Relaxed surfaces of ZrO2 (Pbca)

Miller indices refer to the conventional cell with roughly a = 20.4 Å, b = 5.2 Å, c = 5.3 Å. A slab's termination, or an adsorbate's site, needn't be the most stable one. Unless it was free, the lattice is the bulk crystal's, which may come from another functional.

A (411) slab (128 O and 64 Zr atoms), relaxed in r2SCAN:
192
Lattice="7.4568 0 0 -0.3266 25.2661 0 0 0 27.0799" pbc="T T F"
O 7.158 4.501 7.549
O -0.01 24.481 7.608
O 2.157 1.572 7.736
O 5.838 1.779 7.925
O 4.066 10.445 8.036
O 4.825 23.198 8.026
O 4.518 17.828 8.081
O 6.35 20.225 8.176
Zr 0.388 2.826 8.286
O 6.557 7.495 8.259
O 2.776 7.74 8.376
O 2.662 20.367 8.416
O 2.22 3.943 8.507
O 1.904 16.516 8.519
Zr 5.745 24.998 8.506
Zr 3.857 2.522 8.553
O 4.651 4.506 8.657
O 3.457 13.509 8.686
Zr 1.542 25.013 8.749
Zr 4.773 8.761 8.808
Zr 4.658 21.413 8.822
O 7.222 13.698 8.882
Zr 0.765 8.492 9.05
O 6.582 9.903 8.979
Zr 2.822 18.308 8.992
O 4.007 0.346 9.131
Zr 6.433 5.548 9.093
Zr 2.989 5.764 9.111
O 1.548 10.474 9.122
Zr 0.663 21.037 9.114
Zr 6.069 18.33 9.233
Zr 1.751 14.72 9.336
O 1.533 22.947 9.344
O 0.332 0.871 9.532
Zr 3.359 11.498 9.546
Zr -0.095 11.716 9.599
Zr 5.179 14.386 9.629
O 0.694 18.959 9.605
O 1.013 6.334 9.672
O 6.028 16.284 9.827
O 4.689 6.773 9.907
O 7.167 3.66 9.984
O 6.382 21.886 10.033
O 4.559 19.399 10.084
O 5.32 12.3 10.153
O 3.6 2.462 10.543
O 4.06 9.624 10.469
O 1.619 12.679 10.466
O 3.443 15.225 10.522
O 3.863 22.156 10.57
O 5.666 24.604 10.62
O 1.897 24.993 10.946
O 0.463 8.438 11.026
O 0.911 15.497 11.057
O 2.676 17.964 11.083
O 1.275 20.999 11.086
O 2.911 5.229 11.165
Zr 4.274 0.541 11.284
O 6.558 5.679 11.414
Zr 2.131 22.891 11.405
O 6.484 18.278 11.462
Zr 0.23 0.385 11.605
O 7.206 11.216 11.62
O 5.779 14.339 11.592
O 5.994 1.658 11.693
Zr 5.57 22.671 11.724
Zr 1.154 6.496 11.795
Zr 6.653 16.2 11.935
Zr 0.979 19.097 11.86
O 1.067 2.249 11.969
Zr 6.814 3.55 12.002
Zr 4.628 6.333 12.048
O 3.523 11.601 11.966
O 2.884 7.61 12.112
Zr 4.419 18.942 12.136
O 0.122 23.499 12.136
Zr 2.617 16.011 12.233
Zr 2.78 3.341 12.271
O 5.403 8.208 12.419
Zr 5.49 12.404 12.372
O 3.861 23.916 12.41
Zr 3.695 9.485 12.517
O 5.259 20.794 12.491
Zr 1.528 12.248 12.561
O 4.57 16.833 12.621
O 4.856 4.168 12.659
Zr 7.121 9.314 12.771
O 1.062 4.623 12.869
O 2.327 14.114 12.939
O 3.502 1.477 12.968
O 0.925 17.178 12.999
O 2.704 19.593 13.038
O 1.67 10.115 13.121
O 0.369 7.443 13.429
O 5.422 10.528 13.476
O 7.235 12.923 13.515
O 0.222 20.012 13.565
O 2.035 22.407 13.604
O 7.414 0.226 13.65
O 4.753 13.342 14.042
O 5.787 22.82 13.959
O 4.282 6.192 14.112
O 6.532 15.757 14.081
O 5.13 18.821 14.141
O 6.722 3.046 14.211
Zr 0.336 23.621 14.309
O 2.928 3.501 14.421
O 2.887 16.102 14.459
Zr 5.929 20.687 14.518
O 2.198 12.14 14.589
Zr 3.762 23.45 14.563
O 3.595 9.019 14.67
Zr 1.967 20.531 14.708
O 2.054 24.726 14.661
Zr 5.003 4.328 14.809
Zr 4.839 16.924 14.847
O -0.122 9.436 14.944
Zr 3.037 13.993 14.944
O 4.899 0.059 14.968
Zr 3.155 1.335 15.032
Zr 0.969 4.118 15.078
O 6.716 5.42 15.111
Zr 0.804 16.734 15.145
O 3.934 21.334 15.114
Zr 6.478 13.838 15.22
Zr 6.629 1.173 15.285
O 1.789 6.011 15.387
Zr 1.887 10.264 15.356
Zr 0.097 7.284 15.475
O 1.678 18.596 15.488
O 0.251 21.719 15.46
O 0.973 14.657 15.618
O 1.226 1.99 15.666
Zr 5.326 10.044 15.675
Zr 3.509 7.128 15.796
O 4.873 2.44 15.915
O 6.182 11.936 15.994
O 4.78 14.971 15.997
O 6.546 17.437 16.023
O 5.56 7.942 16.134
O 6.993 24.497 16.053
O 4.184 5.206 16.537
O 1.791 8.331 16.46
O 3.594 10.779 16.51
O 4.014 17.71 16.557
O 5.838 20.256 16.614
O 3.397 23.311 16.611
O 2.137 20.635 16.927
O 1.075 11.049 17.047
O 2.898 13.536 16.996
O 0.617 4.008 17.096
O 3.094 0.895 17.173
O 1.428 16.651 17.253
O 6.77 1.334 17.407
O -0.006 6.798 17.548
O 6.763 13.976 17.475
Zr 2.277 18.549 17.451
Zr 0.095 21.218 17.481
Zr 4.097 21.437 17.533
O 5.924 9.988 17.736
Zr 5.706 18.215 17.744
Zr 1.387 14.605 17.847
O 3.776 7.322 17.949
Zr 4.795 1.905 17.969
Zr 1.35 2.12 17.987
Zr 6.794 11.897 17.966
O 5.909 22.46 17.958
Zr 6.691 24.443 18.03
Zr 4.635 14.627 18.088
O 0.875 23.032 18.101
O 0.235 19.237 18.198
Zr 5.915 7.922 18.331
Zr 2.799 11.521 18.258
Zr 2.683 24.174 18.272
O 3.132 3.162 18.423
O 4 19.426 18.394
Zr 3.926 5.147 18.526
O 5.563 3.726 18.573
Zr 1.712 7.937 18.574
O 5.553 16.419 18.561
O 4.794 12.567 18.664
O 4.68 25.195 18.704
O 1.227 0.173 18.821
Zr -0.061 4.843 18.793
O 1.107 12.71 18.903
O 2.939 15.107 18.999
O 3.391 22.49 19.044
O 2.631 9.737 19.054
O 1.945 5.89 19.155
O 5.627 6.097 19.344
O 0.625 3.168 19.531
O 0.01 8.454 19.472

A (511) slab (128 O and 64 Zr atoms), relaxed in r2SCAN with the first 77 atoms held:
192
Lattice="7.4568 0 0 3.3202 27.6302 0 0 0 26.686" pbc="T T F"
O 5.984 16.287 11.231
Zr 3.603 0.488 11.321
Zr 2 3.64 11.259
Zr 3.157 7.419 11.297
Zr 5.426 3.432 11.487
Zr 6.578 7.207 11.529
Zr 5.015 10.338 11.486
Zr 6.167 14.113 11.528
Zr 8.437 10.126 11.718
Zr 7.991 17.058 11.694
O 5.609 1.258 11.784
Zr 2.137 13.905 11.756
O 7.679 26.187 11.842
Zr 3.96 16.85 11.922
O 1.077 7.978 12.006
O 1.866 1.634 12.148
O 6.173 5.269 12.071
O 2.257 18.127 12.115
O 6.575 21.72 12.085
O 1.764 11.944 12.311
O 4.161 14.644 12.254
O 2.737 22.163 12.344
O 4.023 24.856 12.296
O 4.915 8.276 12.423
O 3.703 3.948 12.514
O 4.751 18.657 12.538
O 7.904 15.04 12.596
Zr 3.028 19.954 12.699
O 6.738 10.615 12.763
Zr 4.817 22.919 12.837
Zr 6.45 19.742 12.93
O 1.209 4.416 13.004
Zr 8.238 22.707 13.068
O 6.515 24.004 13.229
O 3.363 27.621 13.171
O 3.032 6.755 13.344
O 4.244 11.083 13.253
O 8.53 20.498 13.423
O 3.786 0.387 13.513
O 6.182 3.087 13.456
O 7.244 17.805 13.471
O 6.081 13.397 13.619
O 1.774 9.762 13.696
O 4.692 20.941 13.682
O 9.01 24.534 13.652
O 6.87 7.053 13.761
Zr 7.306 25.812 13.845
O 3.588 16.474 13.925
Zr 5.81 1.126 14.011
Zr 6.967 4.905 14.049
O 2.338 13.773 13.983
Zr 3.276 25.604 14.073
Zr 1.779 0.918 14.238
Zr 1.368 7.823 14.238
Zr 2.932 4.693 14.281
Zr 2.52 11.599 14.28
Zr 4.344 14.543 14.446
Zr 4.79 7.612 14.469
Zr 5.947 11.391 14.508
O 5.283 26.374 14.536
O 4.033 23.673 14.594
Zr 7.771 14.335 14.674
O 2.526 2.754 14.823
O 4.887 5.463 14.757
O 2.928 19.206 14.836
O 6.067 15.613 14.867
O 8.996 26.75 14.9
O 7.971 12.13 15.006
O 7.833 22.342 15.048
O 5.574 9.43 15.062
O 6.547 19.649 15.096
O 1.268 5.762 15.175
O 7.513 1.433 15.266
O 4.257 12.526 15.347
O 8.561 16.143 15.29
O 3.091 8.1 15.515
Zr 6.839 17.44 15.45
O 5.482 2.752 7.497
O 8.548 9.539 7.577
O 7.399 5.258 7.706
O 5.92 8.244 7.835
O 3.789 5.477 7.942
O 4.039 16.13 7.86
O 2.921 11.88 7.95
O 8.869 14.837 8.126
O 6.694 12.011 8.203
O 5.874 18.463 8.243
O 3.383 21.408 8.39
Zr 3.993 3.529 8.456
Zr 5.746 6.416 8.465
Zr 6.867 9.946 8.549
O 9.551 18.656 8.452
Zr 7.185 3.15 8.616
Zr 1.659 5.967 8.727
Zr 8.69 12.996 8.728
Zr 2.644 9.88 8.794
Zr 2.339 16.58 8.813
O 1.821 3.774 8.854
Zr 4.085 19.681 8.933
O 0.172 1.283 8.998
Zr 4.679 12.593 8.99
Zr 5.6 16.539 9.047
O 2.504 7.791 9.173
O 4.713 10.469 9.242
Zr 7.557 19.312 9.17
O 5.912 20.734 9.278
O 10.199 24.267 9.397
O 5.563 4.262 9.539
O 5.544 14.427 9.454
O 7.736 17.102 9.498
O 8.325 21.279 9.5
O 6.402 24.524 9.537
O 7.643 27.308 9.603
O 7.425 6.652 9.758
O 8.583 10.841 9.754
O 4.052 17.561 9.943
O 2.955 13.279 10.004
Zr 10.081 22.273 10.053
Zr 6.651 22.489 10.075
Zr 8.348 25.526 10.075
O 3.71 2.575 10.337
O 4.883 6.944 10.269
Zr 4.379 25.148 10.336
O 7.89 13.532 10.546
O 10.171 26.505 10.478
O 2.348 5.595 10.641
O 6.694 9.306 10.582
O 3.407 20.303 10.71
O 4.683 22.982 10.708
O 7.466 3.054 10.777
O 5.165 27.07 10.764
Zr 0.158 0.676 10.94
O 5.34 12.289 10.946
O 2.249 15.913 10.868
O 3.043 9.545 11.01
O 8.314 23.415 10.973
O 7.274 19.028 11.139
Zr 2.83 17.265 15.668
Zr 8.606 20.477 15.695
O 4.984 1.793 15.757
O 7.203 25.094 15.826
O 6.836 4.209 16.013
O 7.993 8.455 15.988
Zr 4.612 20.209 15.981
O 4.887 17.855 16.135
O 2.904 21.48 16.153
O 2.419 0.614 16.326
O 2.406 10.874 16.319
O 3.549 15.225 16.263
O 3.529 25.574 16.265
O 5.369 22.044 16.395
O 3.226 4.586 16.523
O 8.482 18.408 16.542
O 5.454 7.266 16.574
Zr 3.712 23.401 16.567
O 6.11 11.244 16.701
O 7.315 13.902 16.669
Zr 5.665 26.149 16.719
Zr 3.25 2.464 16.779
Zr 7.169 23.046 16.835
Zr 6.715 2.056 17.04
Zr 5.309 5.162 16.97
Zr 6.255 9.111 17.002
Zr 8.927 26.115 16.956
Zr 1.097 5.152 17.22
Zr 2.235 8.74 17.264
Zr 4.071 11.729 17.301
Zr 8.103 11.938 17.324
O 9.162 24.027 17.301
O 6.727 16.571 17.42
O 7.868 21.282 17.365
O 5.392 24.234 17.545
O 1.255 3.057 17.569
O 6.522 0.214 17.661
O 5.02 3.184 17.814
O 4.218 9.705 17.84
O 2.016 6.888 17.895
O 2.417 12.937 17.863
O 2.947 17.156 17.918
O 4.55 19.624 17.895
O 7.229 26.537 17.907
O 7.989 9.888 18.023
O 6.86 5.528 18.18
O 4.812 13.444 18.172
Zr 3.208 14.891 18.195
Zr 5.106 17.748 18.276
Zr 6.611 14.479 18.437
Zr 8.302 17.391 18.408
O 8.626 15.448 18.915
O 7.357 12.765 18.988
O 4.856 15.773 19.107
O 6.807 18.204 19.359

A (511) slab (128 O and 64 Zr atoms), relaxed in r2SCAN with the first 84 atoms held:
192
Lattice="7.4568 0 0 3.3202 27.6302 0 0 0 28.2695" pbc="T T F"
O 5.609 1.258 11.784
Zr 2.137 13.905 11.756
O 7.679 26.187 11.842
Zr 3.96 16.85 11.922
O 1.077 7.978 12.006
O 1.866 1.634 12.148
O 6.173 5.269 12.071
O 2.257 18.127 12.115
O 6.575 21.72 12.085
O 1.764 11.944 12.311
O 4.161 14.644 12.254
O 2.737 22.163 12.344
O 4.023 24.856 12.296
O 4.915 8.276 12.423
O 3.703 3.948 12.514
O 4.751 18.657 12.538
O 7.904 15.04 12.596
Zr 3.028 19.954 12.699
O 6.738 10.615 12.763
Zr 4.817 22.919 12.837
Zr 6.45 19.742 12.93
O 1.209 4.416 13.004
Zr 8.238 22.707 13.068
O 6.515 24.004 13.229
O 3.363 27.621 13.171
O 3.032 6.755 13.344
O 4.244 11.083 13.253
O 8.53 20.498 13.423
O 3.786 0.387 13.513
O 6.182 3.087 13.456
O 7.244 17.805 13.471
O 6.081 13.397 13.619
O 1.774 9.762 13.696
O 4.692 20.941 13.682
O 9.01 24.534 13.652
O 6.87 7.053 13.761
Zr 7.306 25.812 13.845
O 3.588 16.474 13.925
Zr 5.81 1.126 14.011
Zr 6.967 4.905 14.049
O 2.338 13.773 13.983
Zr 3.276 25.604 14.073
Zr 1.779 0.918 14.238
Zr 1.368 7.823 14.238
Zr 2.932 4.693 14.281
Zr 2.52 11.599 14.28
Zr 4.344 14.543 14.446
Zr 4.79 7.612 14.469
Zr 5.947 11.391 14.508
O 5.283 26.374 14.536
O 4.033 23.673 14.594
Zr 7.771 14.335 14.674
O 2.526 2.754 14.823
O 4.887 5.463 14.757
O 2.928 19.206 14.836
O 6.067 15.613 14.867
O 8.996 26.75 14.9
O 7.971 12.13 15.006
O 7.833 22.342 15.048
O 5.574 9.43 15.062
O 6.547 19.649 15.096
O 1.268 5.762 15.175
O 7.513 1.433 15.266
O 4.257 12.526 15.347
O 8.561 16.143 15.29
O 3.091 8.1 15.515
Zr 6.839 17.44 15.45
Zr 8.627 20.404 15.589
Zr 2.803 17.228 15.682
O 5.019 1.902 15.755
Zr 4.592 20.193 15.82
O 7.173 25.107 15.923
O 8.054 8.569 16.005
O 2.869 21.49 15.981
O 6.842 4.241 16.096
O 2.536 0.572 16.208
O 3.597 15.29 16.222
O 4.883 17.983 16.174
O 3.459 25.503 16.265
O 5.584 7.248 16.448
O 2.434 10.883 16.371
O 8.502 18.426 16.434
O 5.363 22.02 16.404
O 3.223 4.539 16.513
O 8.384 9.612 7.631
O 4.048 16.193 7.845
O 2.909 12.012 7.909
O 8.883 14.951 8.074
O 6.759 12.234 8.199
O 5.882 18.501 8.237
O 3.388 21.438 8.399
O 9.547 18.703 8.453
Zr 6.941 10.285 8.701
Zr 8.734 13.117 8.688
Zr 2.644 9.885 8.805
Zr 2.35 16.641 8.808
Zr 4.097 19.709 8.931
O 4.767 10.46 9.003
Zr 4.636 12.657 8.955
Zr 5.596 16.579 9.04
O 2.643 7.977 9.129
Zr 7.56 19.347 9.174
O 5.915 20.763 9.274
O 5.517 14.475 9.442
O 10.214 24.301 9.43
O 7.731 17.131 9.509
O 8.331 21.298 9.508
O 7.676 27.256 9.522
O 6.405 24.54 9.554
O 8.563 10.954 9.791
O 4.06 17.605 9.944
O 2.975 13.349 9.993
Zr 10.092 22.288 10.065
Zr 6.65 22.514 10.077
Zr 8.398 25.515 10.105
O 4.998 6.862 10.297
Zr 4.396 25.194 10.336
O 10.207 26.61 10.405
O 3.751 2.566 10.457
O 7.903 13.614 10.515
O 2.237 5.486 10.57
O 6.692 9.281 10.557
O 5.159 27.153 10.649
O 7.483 2.782 10.684
O 3.419 20.318 10.717
O 4.687 22.992 10.711
Zr 3.137 7.228 10.921
O 5.352 12.248 10.862
O 2.255 15.936 10.856
O 3.061 9.692 10.973
O 8.324 23.419 10.975
Zr 3.64 0.514 11.148
O 7.275 19.045 11.145
Zr 0.18 0.726 11.206
O 5.948 16.281 11.241
Zr 2.017 3.652 11.261
Zr 5.445 3.362 11.52
Zr 4.975 10.293 11.504
Zr 6.167 14.132 11.48
Zr 6.462 7.243 11.589
Zr 7.992 17.054 11.67
Zr 8.46 10.092 11.77
Zr 3.645 23.332 16.542
O 6.129 11.264 16.699
O 7.356 13.947 16.666
Zr 5.626 26.217 16.7
Zr 3.288 2.474 16.77
Zr 7.133 23.131 16.828
Zr 6.741 2.162 17.043
Zr 5.307 5.201 16.986
Zr 6.286 9.133 16.997
Zr 1.105 5.181 17.235
Zr 2.265 8.779 17.264
Zr 4.104 11.759 17.313
O 9.137 23.761 17.298
Zr 8.106 11.969 17.36
O 7.812 21.11 17.395
Zr 8.964 26.214 17.398
O 6.739 16.677 17.522
O 1.26 3.059 17.57
O 6.556 0.338 17.716
O 5.342 24.24 17.685
O 5.027 3.221 17.844
O 4.268 9.707 17.839
O 2.914 17.114 17.805
O 4.147 19.765 17.791
O 2.049 6.897 17.882
O 2.44 12.981 17.854
O 7.081 26.653 17.957
O 7.992 9.926 18.059
O 4.845 13.499 18.127
O 6.864 5.583 18.2
Zr 3.21 14.919 18.178
Zr 6.655 14.59 18.415
Zr 8.405 17.561 18.425
Zr 4.973 17.808 18.435
O 3.565 22.429 18.534
O 7.386 12.85 18.987
O 8.652 15.557 18.965
O 6.731 18.789 18.99
O 4.855 15.804 19.083
O 7.301 23.035 19.106
O 9.356 25.491 19.19
O 9.127 19.291 19.263
Zr 7.532 20.722 19.335
Zr 9.473 23.548 19.45
Zr 5.185 23.192 19.541
Zr 3.462 20.321 19.58
O 5.506 21.248 20.008
O 4.198 18.607 20.113
O 9.186 21.565 20.277
O 3.744 23.884 20.609

A (201) slab (96 O and 48 Zr atoms), relaxed in r2SCAN:
144
Lattice="5.2147 0 0 0 23.0155 0 0 0 29.5401" pbc="T T F"
O 1.787 8.046 7.303
O 2.377 20.081 7.46
O 1.462 16.939 7.731
O 4.103 5.242 7.847
Zr 0.576 9.446 8.069
O 0.713 14.204 8.096
Zr 2.928 6.733 8.391
O 1.539 11.22 8.411
Zr 2.583 18.346 8.47
O 4.356 8.108 8.685
O 4.209 10.967 8.65
O 1.54 3.15 8.921
Zr 2.394 21.458 8.884
Zr 0.449 15.905 9.147
O 1.28 0.207 9.21
Zr 0.1 12.677 9.151
Zr 0.083 4.463 9.327
O 3.77 22.937 9.394
O 4.129 17.472 9.513
O 1.33 6.227 9.691
O 0.679 20.853 9.807
Zr 2.537 1.697 9.893
O 1.288 9.097 9.862
O 3.238 19.918 9.886
O 4.284 14.439 9.964
Zr 2.695 10.761 10.116
O 1.346 17.998 10.103
O 4.127 3.051 10.179
O 3.859 6.091 10.306
O 1.761 15.508 10.641
Zr 5.056 7.753 10.727
O 1.514 12.579 10.664
Zr 5.001 19.307 10.755
Zr 0.056 22.696 10.843
O 4.1 12.122 11.011
O 3.755 9.238 11.062
O 0.819 4.393 11.41
Zr 2.988 13.991 11.447
O 1.204 1.508 11.482
Zr 2.336 5.725 11.737
O 3.838 1.072 11.767
Zr 2.374 17.232 11.783
O 4.425 21.099 11.899
O 1.769 10.524 12.15
Zr 4.904 2.875 12.248
O 1.323 7.548 12.189
O 1.737 22.127 12.179
O 3.656 15.741 12.42
O 3.893 18.58 12.411
O 1.325 19.18 12.397
O 3.454 4.261 12.607
O 3.961 7.231 12.626
Zr 0.348 11.922 12.569
Zr 2.882 9.036 13.042
O 1.371 13.793 13.048
Zr 2.816 20.59 13.031
O 0.977 16.738 13.081
Zr 2.334 0.812 13.297
O 3.982 13.373 13.325
O 4.346 10.442 13.391
O 1.213 2.702 13.844
O 1.628 5.596 13.786
Zr 5.068 15.186 13.884
O 3.821 2.259 14.127
Zr 0.208 7.006 14.14
Zr 0.241 18.534 14.124
O 3.429 22.318 14.16
Zr 2.744 4.088 14.64
O 1.342 8.794 14.554
O 1.008 11.763 14.575
O 0.849 0.327 14.659
O 3.943 19.883 14.782
O 1.271 20.414 14.758
Zr 2.47 13.194 14.9
O 4.366 16.955 14.881
O 4.207 5.519 14.965
O 3.873 8.488 14.986
Zr 5.006 10.276 15.401
O 1.393 15.023 15.413
O 1.786 17.98 15.38
Zr 4.973 21.763 15.416
Zr 0.146 2.096 15.656
O 4.002 14.58 15.697
O 3.587 11.686 15.755
O 0.869 6.84 16.149
O 1.233 3.909 16.215
Zr 2.881 16.47 16.243
O 4.238 0.544 16.459
O 3.843 3.489 16.492
Zr 2.333 8.246 16.498
Zr 2.399 19.707 16.509
O 1.253 10.051 16.915
O 1.761 13.021 16.933
Zr 4.867 5.36 16.971
O 1.559 1.541 17.12
O 3.89 21.117 17.143
O 1.322 21.717 17.129
Zr 0.31 14.406 17.292
O 3.446 6.758 17.39
O 3.892 9.734 17.351
O 3.477 18.17 17.361
O 0.79 19.199 17.642
Zr 2.84 0.05 17.757
Zr 2.878 11.557 17.803
O 1.377 16.21 17.774
Zr 2.227 3.291 18.094
O 4.395 12.889 18.13
O 4.01 15.773 18.058
O 1.114 5.16 18.529
O 1.46 8.044 18.478
Zr 5.159 17.601 18.697
Zr 0.159 9.529 18.813
Zr 0.213 20.99 18.785
O 3.454 1.774 18.899
O 3.701 4.703 18.876
O 1.355 11.191 19.234
Zr 2.52 6.521 19.424
O 1.088 14.231 19.361
O 3.869 22.299 19.437
O 0.931 2.843 19.576
Zr 2.678 15.585 19.647
O 3.926 8.185 19.679
O 4.536 19.444 19.733
O 1.977 20.379 19.654
O 3.885 11.055 19.849
O 1.086 22.825 20.027
O 1.445 17.361 20.147
Zr 5.132 12.819 20.213
O 3.935 17.075 20.331
Zr 4.766 1.377 20.393
Zr 5.115 4.605 20.39
O 3.675 14.132 20.619
Zr 2.82 18.839 20.656
O 1.006 6.315 20.89
O 0.859 9.174 20.855
O 3.676 6.062 21.129
Zr 2.286 10.549 21.149
Zr 2.632 21.952 21.07
O 4.501 3.078 21.444
Zr 4.638 7.836 21.471
O 1.112 12.04 21.693
O 3.753 0.343 21.81
O 2.838 20.217 22.08
O 3.428 9.236 22.237
